Relaxed point defects in Ga3In8AlAs12 (I-4)

Each is one defect in a periodic cell, named by the atoms that it adds and removes. Nearby atoms may have rearranged, and its site needn't be the most stable one. Unless it was free, the lattice is the bulk crystal's, which may come from another functional.

As in place of one Al atom (Al8As109Ga27In72, charge +2), relaxed in r2SCAN:
216
Lattice="17.8928 0 0 0 17.8928 0 8.9464 8.9464 17.8393" pbc="T T T"
In 2.986 2.978 0.004
In 14.909 2.986 0.006
Ga 11.921 5.97 0.004
Ga 17.888 5.967 0.01
In 14.906 8.953 -0.002
Ga 0.001 11.928 -0.002
In 2.987 14.904 -0.001
Ga 0.006 17.891 0.01
Ga 5.97 17.888 0.003
As 7.317 1.491 1.449
As 13.276 1.5 1.448
As 4.618 4.463 1.447
As 10.577 4.471 1.449
As 1.346 7.464 1.448
As 7.314 7.457 1.44
As 13.275 7.466 1.449
As 4.614 10.431 1.438
As 10.584 10.427 1.434
As 16.54 10.433 1.446
As 1.354 13.423 1.449
As 7.31 13.43 1.437
As 13.279 13.424 1.437
As 4.62 16.39 1.448
As 10.583 16.399 1.437
As 16.548 16.393 1.448
As 1.352 1.497 1.451
As 16.545 4.465 1.452
Ga 5.965 2.977 2.891
Ga 11.926 2.985 2.892
Ga 17.896 2.981 2.897
In 2.976 5.957 2.892
In 8.941 5.966 2.9
In 14.909 5.965 2.897
Ga 5.947 8.929 2.87
Ga 11.926 8.954 2.889
Ga 17.89 8.951 2.89
In 2.986 11.924 2.897
In 8.946 11.928 2.86
In 14.908 11.934 2.896
Ga 5.969 14.908 2.891
Ga 11.946 14.927 2.869
Ga 17.898 14.91 2.891
In 2.985 17.89 2.897
In 8.953 17.888 2.898
In 14.916 17.899 2.892
As 7.399 4.372 4.338
As 13.363 4.375 4.339
As 19.326 4.376 4.342
As 4.529 7.546 4.334
As 10.506 7.559 4.349
As 16.462 7.55 4.336
As 7.397 10.336 4.303
As 19.323 10.344 4.337
As 10.499 13.517 4.302
As 16.465 13.511 4.335
As 13.366 16.309 4.334
As 19.327 16.306 4.339
As 4.533 19.478 4.339
As 10.494 19.481 4.338
As 16.463 19.478 4.34
As 13.354 10.337 4.352
As 4.544 13.519 4.352
As 7.393 16.296 4.353
In 5.934 11.86 5.843
In 11.96 11.993 5.843
In 2.981 2.98 5.935
In 8.947 2.982 5.935
In 14.916 2.982 5.935
In 5.947 5.944 5.862
In 11.931 5.954 5.878
In 17.89 5.961 5.877
In 8.885 8.914 5.903
In 14.923 8.945 5.936
In 20.856 8.928 5.92
In 17.893 11.929 5.874
In 9.011 14.938 5.906
In 14.932 14.927 5.919
In 20.867 14.91 5.935
In 5.965 17.901 5.879
In 11.946 17.911 5.862
In 17.894 17.896 5.878
As 4.403 4.562 7.479
As 10.371 4.563 7.477
As 16.33 4.568 7.477
As 7.518 7.342 7.473
As 13.484 7.37 7.468
As 19.449 7.361 7.477
As 4.381 10.526 7.473
As 10.377 10.517 7.459
As 16.338 10.527 7.476
As 7.516 13.336 7.461
As 13.511 13.332 7.471
As 19.449 13.331 7.473
As 4.411 16.486 7.471
As 10.374 16.516 7.475
As 16.336 16.496 7.48
As 7.523 19.295 7.476
As 13.49 19.295 7.477
As 19.457 19.289 7.476
Al 8.946 5.948 8.921
Al 14.909 5.966 8.924
Al 20.877 5.968 8.918
In 5.935 8.92 8.857
In 17.894 8.943 8.917
As 8.947 11.928 8.917
Al 14.929 11.929 8.92
Al 20.855 11.931 8.92
In 11.958 14.939 8.856
In 17.893 14.915 8.917
Al 8.946 17.911 8.922
Al 14.907 17.892 8.918
Al 20.876 17.892 8.925
In 5.962 20.876 8.917
In 11.932 20.876 8.916
In 17.894 20.876 8.917
In 11.96 8.917 8.974
In 5.936 14.94 8.976
As 10.354 7.369 10.363
As 16.317 7.386 10.358
As 22.285 7.397 10.366
As 7.537 10.502 10.377
As 13.534 10.498 10.363
As 19.473 10.502 10.362
As 10.353 13.358 10.376
As 16.316 13.354 10.361
As 22.252 13.36 10.363
As 7.542 16.489 10.365
As 13.501 16.46 10.366
As 19.47 16.471 10.359
As 10.351 19.32 10.361
As 16.309 19.314 10.357
As 22.276 19.321 10.358
As 7.546 22.429 10.362
As 13.512 22.429 10.359
As 19.479 22.435 10.359
In 11.96 11.867 11.931
In 17.894 11.929 11.904
In 23.825 11.994 11.933
In 11.928 17.901 11.901
In 17.891 17.898 11.901
In 23.841 17.912 11.917
In 11.946 23.839 11.917
In 23.859 23.85 11.901
In 17.896 23.853 11.902
In 9.014 8.919 11.992
In 14.933 8.929 11.974
In 20.868 8.946 11.959
In 8.879 14.939 11.995
In 14.921 14.911 11.958
In 20.854 14.93 11.975
In 8.948 20.875 11.962
In 14.914 20.872 11.959
In 20.874 20.878 11.959
As 7.356 7.527 13.484
As 13.329 7.512 13.501
As 19.288 7.515 13.497
As 10.539 10.378 13.532
As 16.502 10.38 13.499
As 22.474 10.371 13.486
As 7.354 13.48 13.536
As 13.314 13.487 13.485
As 19.283 13.479 13.5
As 10.539 16.33 13.484
As 16.498 16.344 13.496
As 22.458 16.346 13.502
As 7.363 19.447 13.499
As 13.324 19.443 13.497
As 19.287 19.446 13.495
As 10.532 22.304 13.5
As 16.499 22.305 13.494
As 22.465 22.307 13.498
Ga 17.895 8.947 14.948
In 14.907 11.923 14.935
In 20.878 11.936 14.935
Ga 17.886 14.912 14.949
In 8.941 17.889 14.937
In 14.908 17.891 14.937
In 20.867 17.899 14.941
Ga 11.928 20.873 14.948
Ga 17.891 20.875 14.943
Ga 23.861 20.879 14.947
In 8.951 23.862 14.936
In 14.918 23.851 14.942
In 20.878 23.859 14.937
Ga 11.944 8.929 14.967
Ga 23.865 8.951 14.952
In 8.948 11.928 14.975
Ga 11.924 14.907 14.952
Ga 23.839 14.928 14.969
As 13.419 10.293 16.396
As 19.384 10.298 16.384
As 25.343 10.291 16.403
As 10.445 13.567 16.403
As 16.401 13.559 16.387
As 22.367 13.563 16.4
As 13.413 16.255 16.388
As 19.377 16.258 16.388
As 25.344 16.262 16.397
As 10.442 19.521 16.386
As 16.406 19.525 16.386
As 22.372 19.529 16.386
As 13.416 22.22 16.388
As 19.379 22.224 16.383
As 25.347 22.228 16.387
As 10.443 25.488 16.398
As 16.41 25.491 16.389
As 22.375 25.494 16.388
Ga 20.878 8.956 17.834
In 17.892 11.929 17.836
Ga 14.908 14.905 17.837
In 11.924 17.889 17.834
In 17.889 17.89 17.829
Ga 14.911 20.872 17.832
Ga 20.874 20.877 17.828
In 17.898 23.859 17.83
In 23.863 23.86 17.835

As in place of one In atom (Al9As109Ga27In71, charge +2), relaxed in r2SCAN:
216
Lattice="17.8928 0 0 0 17.8928 0 8.9464 8.9464 17.8393" pbc="T T T"
Ga 0.002 0.002 0.004
Ga 5.966 0.003 0.002
Ga 11.927 0.003 -0.001
In 14.896 2.997 0.001
Ga 0.001 5.967 0.002
In 2.959 8.949 0
In 14.937 8.948 0.001
Ga 0.002 11.931 0
In 3 14.898 0.002
Ga 11.931 5.976 0.07
Ga 5.967 11.924 0.07
As 1.361 1.508 1.443
As 7.312 1.502 1.448
As 13.278 1.496 1.444
As 10.586 4.445 1.449
As 4.65 4.511 1.445
As 16.549 4.465 1.442
As 7.396 7.534 1.399
As 10.494 10.365 1.393
As 1.348 13.429 1.442
As 13.242 13.386 1.444
As 4.619 16.398 1.445
As 10.583 16.397 1.447
As 16.536 16.386 1.442
As 1.345 7.463 1.453
As 13.303 7.464 1.457
As 4.591 10.436 1.455
As 16.551 10.436 1.451
As 7.312 13.452 1.45
Ga 5.969 2.994 2.886
Ga 11.946 2.967 2.908
Ga 17.9 2.982 2.891
In 14.933 5.948 2.916
In 2.982 5.972 2.896
In 9.009 5.957 2.913
Ga 11.914 8.877 2.9
Ga 5.976 9.027 2.902
Ga 17.895 8.952 2.899
In 2.962 11.949 2.918
In 8.884 11.94 2.914
In 14.91 11.925 2.895
Ga 5.952 14.928 2.908
Ga 11.922 14.903 2.885
Ga 17.89 14.913 2.891
In 2.983 17.898 2.896
In 8.947 17.895 2.898
In 14.913 17.889 2.896
As 7.398 4.407 4.319
As 13.368 4.374 4.344
As 19.329 4.386 4.337
As 4.574 7.551 4.305
As 16.462 7.557 4.34
As 13.32 10.345 4.305
As 19.327 10.341 4.344
As 4.53 13.521 4.345
As 10.497 13.488 4.32
As 16.459 13.509 4.334
As 7.4 16.311 4.34
As 13.355 16.299 4.331
As 19.324 16.31 4.334
As 4.54 19.488 4.332
As 10.497 19.477 4.339
As 16.464 19.478 4.332
As 10.498 7.541 4.38
As 7.398 10.355 4.382
In 2.988 2.988 5.931
In 8.955 2.996 5.925
In 14.922 2.976 5.938
In 11.949 5.944 5.907
In 5.969 5.971 5.888
In 17.899 5.973 5.883
In 14.89 8.943 5.918
In 3.005 8.953 5.921
In 11.925 11.924 5.889
In 17.886 11.925 5.883
In 5.946 11.952 5.908
In 8.94 14.9 5.926
In 14.908 14.908 5.93
In 20.867 14.92 5.938
In 5.968 17.901 5.878
In 11.927 17.887 5.878
In 17.893 17.894 5.875
In 8.948 8.946 5.972
As 4.407 4.569 7.477
As 10.37 4.561 7.487
As 16.338 4.568 7.474
As 7.521 7.363 7.491
As 13.494 7.367 7.484
As 19.468 7.376 7.467
As 4.401 10.53 7.487
As 10.373 10.533 7.492
As 16.318 10.519 7.468
As 7.525 13.335 7.487
As 13.487 13.328 7.475
As 19.449 13.328 7.472
As 4.406 16.498 7.471
As 10.363 16.485 7.468
As 16.331 16.491 7.469
As 7.533 19.305 7.466
As 13.489 19.291 7.47
As 19.456 19.297 7.466
Al 8.952 5.964 8.931
Al 14.92 5.964 8.926
Al 20.878 5.975 8.92
In 11.932 8.943 8.928
In 17.893 8.949 8.919
In 5.962 8.953 8.929
Al 8.941 11.932 8.932
Al 14.907 11.922 8.918
Al 20.865 11.935 8.926
In 5.961 14.922 8.921
In 11.92 14.908 8.913
In 17.888 14.91 8.906
Al 8.947 17.896 8.919
Al 14.909 17.89 8.911
Al 20.877 17.899 8.91
In 5.974 20.881 8.912
In 11.935 20.868 8.92
In 17.9 20.879 8.906
As 19.478 16.465 10.346
As 16.311 19.322 10.346
As 22.285 19.317 10.349
As 10.353 7.387 10.369
As 16.327 7.374 10.374
As 22.276 7.394 10.367
As 7.543 10.507 10.371
As 13.513 10.5 10.366
As 19.464 10.52 10.374
As 16.315 13.349 10.353
As 10.348 13.353 10.366
As 22.277 13.355 10.361
As 7.539 16.476 10.368
As 13.505 16.47 10.351
As 10.36 19.311 10.367
As 7.549 22.433 10.365
As 13.513 22.432 10.362
As 19.475 22.436 10.355
In 5.973 5.974 11.901
In 11.924 11.92 11.901
In 23.853 11.932 11.909
In 17.889 11.953 11.922
In 14.89 14.895 11.931
In 11.94 17.887 11.91
In 17.895 17.894 11.865
In 23.848 17.9 11.91
In 14.917 20.872 11.95
In 20.899 20.892 11.933
In 17.9 23.835 11.922
In 11.935 23.855 11.908
In 8.949 8.948 11.963
In 14.919 8.943 11.957
In 20.871 8.954 11.959
In 8.942 14.913 11.957
In 20.872 14.915 11.95
In 8.955 20.874 11.956
As 7.362 7.52 13.503
As 13.332 7.515 13.502
As 19.284 7.517 13.499
As 10.534 10.376 13.504
As 16.503 10.38 13.499
As 22.457 10.381 13.505
As 7.356 13.485 13.504
As 13.322 13.477 13.494
As 19.289 13.524 13.534
As 10.532 16.343 13.497
As 16.487 16.347 13.457
As 22.441 16.341 13.515
As 7.366 19.443 13.496
As 13.349 19.446 13.515
As 19.301 19.442 13.46
As 10.541 22.302 13.504
As 16.498 22.265 13.533
As 22.469 22.31 13.494
Ga 17.891 8.947 14.946
In 8.945 11.928 14.94
In 14.895 11.913 14.923
In 20.87 11.932 14.941
Ga 11.914 14.897 14.932
Ga 17.819 14.93 14.94
In 14.899 17.836 14.922
In 8.948 17.894 14.935
In 20.889 17.952 14.922
Ga 17.966 20.861 14.941
Ga 23.877 20.889 14.932
In 8.95 23.861 14.94
In 14.918 23.857 14.939
In 20.893 23.877 14.92
Ga 11.929 8.944 14.951
Ga 23.859 8.951 14.952
Ga 23.855 14.918 14.953
Ga 11.935 20.872 14.951
As 13.416 10.294 16.396
As 19.381 10.294 16.386
As 25.338 10.304 16.395
As 16.406 13.545 16.384
As 10.442 13.564 16.394
As 22.335 13.599 16.391
As 13.39 16.261 16.387
As 19.315 16.342 16.444
As 25.347 16.258 16.39
As 16.471 19.447 16.445
As 10.442 19.531 16.388
As 22.398 19.527 16.388
As 13.455 22.19 16.389
As 19.382 22.245 16.381
As 25.347 22.224 16.393
As 10.451 25.483 16.395
As 16.405 25.495 16.389
As 22.371 25.494 16.397
In 11.945 11.947 17.835
In 17.894 11.913 17.836
Ga 14.918 14.922 17.773
As 17.892 17.894 17.836
Ga 20.867 20.869 17.769
In 23.842 23.841 17.835
In 17.895 23.877 17.836

Ga in place of one As atom (Al9As107Ga28In72, charge -2), relaxed in r2SCAN:
216
Lattice="17.8928 0 0 0 17.8928 0 8.9464 8.9464 17.8393" pbc="T T T"
Ga 0.042 0.041 0.036
Ga 11.944 0.006 0.008
In 8.943 2.979 0.001
In 14.956 2.98 -0.001
Ga 5.977 5.972 0.014
In 2.985 8.938 0.004
Ga 0.009 11.932 0.002
Ga 11.924 11.923 -0.002
In 2.99 14.944 0.003
In 14.907 14.898 0.014
Ga 5.947 17.886 -0.001
In 2.918 2.927 0.086
Ga 1.299 1.502 1.436
As 7.309 1.497 1.446
As 13.302 1.497 1.448
As 4.638 4.469 1.418
As 10.589 4.462 1.446
As 7.33 7.477 1.449
As 13.266 7.475 1.446
As 4.623 10.431 1.446
As 10.582 10.43 1.446
As 16.551 10.429 1.446
As 1.353 13.434 1.446
As 7.327 13.414 1.446
As 13.265 13.412 1.447
As 10.586 16.395 1.447
As 16.543 16.366 1.424
As 16.547 4.484 1.471
As 1.353 7.455 1.45
As 4.632 16.392 1.474
In 2.914 17.964 2.803
Ga 17.944 2.943 2.863
Ga 5.953 2.988 2.898
Ga 11.947 2.976 2.891
In 2.99 5.93 2.891
In 8.953 5.963 2.897
In 14.909 5.972 2.878
Ga 5.97 8.95 2.899
Ga 17.902 8.943 2.896
Ga 11.925 8.952 2.894
In 2.986 11.938 2.893
In 8.953 11.925 2.896
In 14.913 11.927 2.897
Ga 5.975 14.906 2.883
Ga 11.933 14.91 2.897
Ga 17.894 14.922 2.905
In 8.943 17.895 2.893
In 14.955 17.889 2.896
As 7.406 4.379 4.34
As 13.37 4.381 4.343
As 4.534 7.546 4.332
As 10.501 7.551 4.343
As 16.46 7.552 4.342
As 7.404 10.345 4.348
As 13.36 10.342 4.343
As 19.334 10.345 4.342
As 4.54 13.515 4.342
As 10.499 13.512 4.344
As 16.463 13.504 4.343
As 7.401 16.304 4.342
As 13.372 16.307 4.334
As 19.355 16.29 4.34
As 4.548 19.455 4.334
As 10.503 19.477 4.337
As 19.308 4.398 4.357
As 16.451 19.503 4.358
In 17.898 17.883 5.838
In 2.992 2.98 5.896
In 8.951 2.98 5.934
In 5.963 5.961 5.875
In 11.935 5.962 5.877
In 17.906 5.976 5.888
In 2.99 8.941 5.934
In 8.949 8.943 5.94
In 14.913 8.946 5.935
In 5.965 11.931 5.88
In 11.932 11.929 5.884
In 17.897 11.927 5.883
In 8.947 14.911 5.936
In 14.918 14.912 5.934
In 20.86 14.901 5.939
In 5.969 17.907 5.876
In 11.936 17.887 5.873
In 14.902 20.856 5.949
As 4.402 4.56 7.473
As 10.369 4.571 7.477
As 16.329 4.569 7.476
As 7.524 7.362 7.48
As 13.487 7.368 7.481
As 19.455 7.38 7.492
As 4.411 10.526 7.481
As 10.371 10.528 7.483
As 16.329 10.531 7.481
As 7.529 13.326 7.481
As 13.493 13.329 7.48
As 19.457 13.311 7.495
As 4.408 16.489 7.471
As 10.375 16.488 7.478
As 16.341 16.498 7.474
As 7.539 19.288 7.485
As 13.472 19.289 7.495
As 19.458 19.289 7.454
Al 8.947 5.966 8.925
Al 14.913 5.965 8.921
Al 20.879 5.964 8.917
In 5.969 8.946 8.923
In 11.931 8.948 8.927
In 17.889 8.953 8.921
Al 8.948 11.928 8.928
Al 14.911 11.93 8.928
Al 20.882 11.92 8.929
In 5.964 14.914 8.913
In 11.932 14.908 8.921
In 17.893 14.911 8.912
Al 8.955 17.889 8.923
Al 14.912 17.888 8.918
Al 20.874 17.896 8.905
In 5.966 20.876 8.906
In 11.923 20.882 8.92
In 17.9 20.871 8.893
As 10.348 7.389 10.368
As 16.311 7.391 10.362
As 22.28 7.383 10.36
As 7.551 10.501 10.37
As 13.511 10.507 10.37
As 19.473 10.502 10.361
As 10.354 13.349 10.367
As 16.317 13.353 10.364
As 22.286 13.35 10.361
As 7.552 16.463 10.36
As 13.516 16.465 10.363
As 19.48 16.468 10.355
As 10.35 19.319 10.356
As 16.318 19.319 10.351
As 22.28 19.314 10.353
As 7.545 22.43 10.359
As 13.51 22.436 10.36
As 19.473 22.43 10.354
In 20.866 8.939 11.95
In 5.973 11.932 11.913
In 11.927 11.925 11.922
In 17.902 11.931 11.905
In 5.967 17.89 11.896
In 11.935 17.903 11.892
In 17.896 17.892 11.894
In 5.971 23.857 11.903
In 11.933 23.858 11.91
In 17.893 23.855 11.898
In 8.953 8.95 11.98
In 14.915 8.948 11.968
In 8.948 14.907 11.967
In 14.91 14.905 11.965
In 20.879 14.911 11.956
In 8.945 20.867 11.955
In 14.916 20.876 11.952
In 20.879 20.874 11.951
As 7.357 7.511 13.5
As 13.328 7.517 13.501
As 19.289 7.508 13.497
As 10.536 10.379 13.517
As 16.511 10.381 13.494
As 22.44 10.379 13.476
As 7.374 13.471 13.511
As 13.327 13.483 13.506
As 19.294 13.485 13.501
As 16.503 16.344 13.493
As 22.468 16.339 13.494
As 10.538 16.361 13.479
As 7.356 19.442 13.496
As 13.334 19.445 13.494
As 19.292 19.442 13.492
As 10.536 22.289 13.484
As 16.498 22.307 13.495
As 22.462 22.303 13.494
Ga 17.896 8.944 14.948
Ga 23.84 8.962 14.928
In 14.908 11.914 14.949
In 20.881 11.933 14.946
Ga 11.917 14.927 14.941
Ga 17.892 14.911 14.948
Ga 23.865 14.908 14.949
In 8.948 17.893 14.937
In 14.913 17.89 14.939
In 20.88 17.891 14.935
Ga 11.936 20.875 14.947
Ga 17.894 20.874 14.94
Ga 23.86 20.876 14.947
In 8.963 23.85 14.934
In 14.911 23.859 14.944
In 20.88 23.857 14.942
Ga 11.938 8.944 14.971
In 8.958 11.93 14.993
As 13.421 10.312 16.396
As 19.384 10.293 16.393
As 25.327 10.26 16.37
As 10.481 13.583 16.393
As 16.41 13.565 16.39
As 22.384 13.559 16.399
As 13.423 16.26 16.39
As 19.383 16.259 16.387
As 25.347 16.263 16.39
As 10.45 19.524 16.391
As 16.413 19.525 16.386
As 22.372 19.526 16.389
As 13.414 22.226 16.397
As 19.38 22.219 16.386
As 25.345 22.22 16.387
As 10.429 25.477 16.375
As 16.413 25.491 16.393
As 22.375 25.487 16.389
Ga 8.95 14.897 17.835
Ga 20.88 14.91 17.837
In 17.901 17.896 17.835
In 23.86 17.892 17.837
Ga 14.915 20.874 17.836
In 17.897 23.857 17.837
